Relaxed structures: Sb(0001) on ZrO2(101) (tetragonal zirconia structure)

The metal film is strained to fit the substrate, and the learned potential PET-MAD placed it. DFT then relaxed the substrate's upper half and the film's two nearest planes, with the rest of the film rigid.

The substrate's slab alone (60 O and 30 Zr atoms), relaxed in r2SCAN+rVV10:
90
Lattice="-6.3211 3.5935 0 -6.3211 -14.374 0 0 0 30.838" pbc="T T F"
O -7.342 -12.389 5.5
O -7.342 -8.796 5.5
O -7.342 -5.202 5.5
O -7.342 -1.609 5.5
O -1.021 -1.609 5.5
O -10.837 -10.736 5.751
O -10.836 -7.143 5.751
O -4.515 -7.143 5.751
O -4.515 -3.549 5.751
O -4.515 0.044 5.751
Zr -11.81 -8.908 6.36
Zr -5.489 -8.908 6.36
Zr -5.489 -5.314 6.36
Zr -5.489 -1.721 6.36
Zr -5.489 1.873 6.36
Zr -8.568 -10.854 6.455
Zr -8.568 -7.261 6.455
Zr -8.568 -3.667 6.455
Zr -2.247 -3.667 6.455
Zr -2.247 -0.074 6.455
O -9.403 -12.584 7.049
O -9.403 -8.99 7.049
O -9.403 -5.397 7.049
O -3.082 -5.397 7.049
O -3.082 -1.803 7.049
O -6.687 -10.671 7.276
O -6.687 -7.078 7.276
O -6.687 -3.484 7.276
O -6.687 0.109 7.276
O -0.366 0.109 7.276
O -11.578 -8.886 8.438
O -5.256 -8.886 8.438
O -5.256 -5.293 8.438
O -5.256 -1.7 8.438
O -5.256 1.894 8.438
O -8.82 -10.78 8.737
O -8.82 -7.187 8.737
O -8.82 -3.594 8.737
O -2.499 -3.594 8.737
O -2.499 0 8.737
Zr -6.514 -10.78 9.327
Zr -9.674 -8.984 9.327
Zr -6.514 -7.187 9.327
Zr -9.674 -5.39 9.327
Zr -3.353 -5.39 9.327
Zr -6.514 -3.594 9.327
Zr -3.353 -1.797 9.327
Zr -6.514 0 9.327
Zr -0.193 0 9.327
Zr -3.353 1.797 9.327
O -7.405 -12.574 9.935
O -7.405 -8.98 9.935
O -7.405 -5.387 9.935
O -7.405 -1.793 9.935
O -1.084 -1.793 9.935
O -10.94 -10.683 10.213
O -10.94 -7.09 10.213
O -4.619 -7.09 10.213
O -4.619 -3.496 10.213
O -4.619 0.098 10.213
O -9.519 -12.471 11.379
O -9.519 -8.877 11.379
O -9.519 -5.284 11.379
O -3.198 -5.284 11.379
O -3.198 -1.69 11.379
O -6.782 -10.781 11.605
O -6.782 -7.188 11.605
O -6.782 -3.595 11.605
O -6.782 -0.001 11.605
O -0.461 -0.001 11.605
Zr -7.636 -12.637 12.194
Zr -7.636 -9.043 12.194
Zr -7.636 -5.45 12.194
Zr -7.636 -1.856 12.194
Zr -1.315 -1.856 12.194
Zr -10.716 -10.715 12.296
Zr -10.716 -7.122 12.296
Zr -4.395 -7.122 12.296
Zr -4.395 -3.528 12.296
Zr -4.395 0.065 12.296
O -11.684 -8.943 12.909
O -5.363 -8.943 12.909
O -5.363 -5.35 12.909
O -5.363 -1.756 12.909
O -5.363 1.837 12.909
O -8.853 -10.613 13.143
O -8.853 -7.019 13.143
O -8.853 -3.426 13.143
O -2.532 -3.426 13.143
O -2.532 0.167 13.143

The strained film alone (42 Sb atoms), relaxed in r2SCAN+rVV10:
42
Lattice="-6.3211 3.5935 0 -6.3211 -14.374 0 0 0 30.838" pbc="T T F"
Sb -6.756 -12.269 15.039
Sb -8.562 -8.675 15.039
Sb -4.047 -8.675 15.039
Sb -5.853 -5.082 15.039
Sb -7.659 -1.488 15.039
Sb -3.143 -1.488 15.039
Sb -4.949 2.105 15.039
Sb -10.942 -9.854 16.54
Sb -6.427 -9.854 16.54
Sb -8.233 -6.261 16.54
Sb -3.717 -6.261 16.54
Sb -5.524 -2.667 16.54
Sb -7.33 0.926 16.54
Sb -2.814 0.926 16.54
Sb -8.491 -10.871 18.933
Sb -10.297 -7.277 18.933
Sb -5.782 -7.277 18.933
Sb -7.588 -3.684 18.933
Sb -3.073 -3.684 18.933
Sb -4.878 -0.09 18.933
Sb -0.364 -0.09 18.933
Sb -6.384 -12.069 20.443
Sb -8.19 -8.475 20.443
Sb -9.996 -4.882 20.443
Sb -5.481 -4.882 20.443
Sb -7.287 -1.288 20.443
Sb -2.772 -1.288 20.443
Sb -4.577 2.305 20.443
Sb -10.598 -9.673 22.714
Sb -6.083 -9.673 22.714
Sb -7.889 -6.08 22.714
Sb -3.374 -6.08 22.714
Sb -5.18 -2.486 22.714
Sb -6.986 1.107 22.714
Sb -2.47 1.108 22.714
Sb -8.491 -10.871 24.224
Sb -10.297 -7.277 24.224
Sb -5.782 -7.277 24.224
Sb -7.588 -3.684 24.224
Sb -3.073 -3.684 24.224
Sb -4.878 -0.09 24.224
Sb -0.364 -0.09 24.224
